Relaxed structures: In0.25Ga0.75As/In0.5Al0.4375Ga0.0625P on GaAs(001)

Each layer is strained to the substrate's lattice, and an alloy is one quasirandom cell.

A superlattice of the two layers (Al11As24Ga18In19P24), relaxed in r2SCAN:
96
Lattice="7.9917 0 0 0 7.9917 0 0 0 34.6279" pbc="T T T"
Ga 7.963 4.01 0.699
Ga 4.028 7.978 0.726
In 7.963 7.973 0.698
Ga 4.015 4.007 0.752
As 2.089 -0.001 2.142
As 1.978 3.997 2.068
As 6.001 4.007 2.214
As 5.911 7.985 2.288
In 2.004 2.019 3.714
Ga 5.98 2.016 3.69
In 2.005 5.973 3.716
Ga 5.981 5.98 3.68
As 4.092 2.008 5.235
As 7.891 1.998 5.221
As 4.107 5.983 5.213
As 7.877 5.994 5.198
Ga 4.047 4.008 6.619
Ga 7.934 4.009 6.621
Ga 4.049 7.978 6.622
Ga 7.936 7.978 6.621
As 2.006 4.079 7.947
As 1.996 7.905 7.964
As 5.994 0.002 8.103
As 5.978 3.994 8.086
In 2.017 2.006 9.496
Ga 5.98 2.009 9.498
Ga 2.015 5.98 9.473
Ga 5.984 5.983 9.49
As 7.982 5.911 10.867
As 4.016 6.002 10.936
As 4.107 1.985 11.029
As 7.885 2.084 10.961
Ga 4.047 4.013 12.377
Ga 7.926 4.02 12.406
Ga 4.064 7.971 12.421
In 7.93 7.969 12.435
As 2.005 3.999 13.681
As 2.102 0 13.811
As 5.964 4.016 13.916
As 5.897 7.983 14.044
In 2.034 2.042 15.362
Ga 5.945 2.038 15.411
In 2.037 5.954 15.363
Ga 5.947 5.963 15.412
As 7.915 2.093 16.849
As 7.908 5.9 16.831
As 4.061 2.014 16.975
As 4.074 5.98 16.957
Al 7.976 4.01 18.34
Al 4.01 4.009 18.373
Al 4.011 7.98 18.357
In 7.985 7.981 18.365
P 6 3.996 19.65
P 1.993 4.087 19.66
P 5.881 0.005 19.762
P 2.115 7.902 19.774
Al 2.03 5.96 21.141
In 2.034 2.033 21.18
In 5.957 2.036 21.233
In 5.959 5.961 21.227
P 0.129 5.991 22.535
P 0.013 1.995 22.672
P 3.859 5.876 22.651
P 3.981 2.106 22.79
In 0.047 4.036 24.134
Al 3.956 4.034 24.133
In 0.047 7.945 24.132
In 3.953 7.947 24.129
P 5.889 4.108 25.491
P 2.115 4 25.616
P 5.996 7.882 25.602
P 2 0 25.728
Al 2.031 2.03 26.967
In 5.958 2.031 26.964
Al 2.027 5.965 26.959
Ga 5.958 5.96 26.954
P 0.003 5.877 28.211
P 0.113 2.111 28.324
P 3.987 5.998 28.322
P 3.878 1.99 28.436
Al 0.045 4.032 29.686
Al 3.96 4.029 29.668
In 0.052 7.953 29.672
Al 3.957 7.955 29.706
P 5.985 4.003 30.887
P 5.904 7.99 31.011
P 2.022 4.12 31.053
P 2.101 7.876 31.178
In 2.041 2.039 32.529
In 5.955 2.044 32.468
In 5.959 5.954 32.483
Al 2.039 5.956 32.567
P 0.069 5.89 33.889
P 7.965 2.1 33.962
P 3.938 5.974 34.02
P 4.029 2.012 34.091
